Hexagonal SrNbB4 from first principles

SrNbB4 was derived from CaNbB4 (P6/mmm; itself a constructed crystal) by replacing Ca by Sr.

Method
Structure relaxed by PBEsol in the program VASP. Relaxed separately: the machine-learned potential PET-OMat-S, r2SCAN (VASP) and LDA (Quantum ESPRESSO).

Computing times, on virtual CPUs of a shared Intel Xeon server
Method | k-points | One run
PBEsol (VASP) | 15×15×5 | not given
LDA (Quantum ESPRESSO) | 15×15×5 | 1.8 min on 1 CPU
r2SCAN (VASP) | 15×15×5 | not given
TM (VASP) | 15×15×5 | not given
HSE03 (VASP) | 12×12×4 | not given
RPA@r2SCAN (VASP) | n/a | not given
PET-OMat-S | n/a | under 1 s on 1 CPU
One run is the wall time to compute the 6-atom cell from scratch, at fixed geometry with those k-points, plus any analysis of its bands, orbitals and charges, which differs between methods. HSE03 (VASP) takes its exact exchange from every second k-point along each axis. The RPA's time for a cell covers about twenty starts of its program, on the primitive cell and several k-meshes, which count as one run.

The density of states is a broadened average over interpolated bands, and can be 20% or more from the value at the Fermi level itself.

Structure
The crystal is hexagonal (P6/mmm). Its primitive cell in POSCAR format:
SrNbB4
1.0
3.1199 0 0
-1.5599 2.7019 0
0 0 7.8069
B Sr Nb
4 1 1
Direct
0.3333 0.6667 0.2894
0.6667 0.3333 0.7106
0.6667 0.3333 0.2894
0.3333 0.6667 0.7106
0 0 0
0 0 0.5

Properties
Property | PBEsol | PET-OMat-S | r2SCAN | LDA
Formation energy (eV/atom) | −0.447 | −0.372 | −0.434 | −0.475
Volume per atom (Å³) | 10.97 | 11.25 | 11.19 | 10.72
Bulk modulus (GPa) | 182 | 185 | 180 | n/a
Density of states at E_F (states/eV per atom) | 0.30 | n/a | 0.29 | 0.30
Shear modulus (GPa) | 173 | 161 | 172 | n/a
Debye temperature from elasticity (K) | 813 | 790 | 814 | n/a
Highest phonon at Γ (cm⁻¹) | 769 | 746 | 754 | n/a

It has no band gap in PBEsol, and the states at the Fermi level are mainly Nb d, Sr d and B p. It has none in HSE03 either.

Stability
At 0 K, PBEsol finds no imaginary vibration at the zone centre. The RPA's numerical error is about 5 meV per atom in a crystal with a clear gap and 15 in one without, or at times three times that, so it doesn't resolve smaller differences. In RPA@r2SCAN (VASP), at the PBEsol geometry and so with some strain energy, this crystal's formation energy from the elements is −0.415 eV/atom.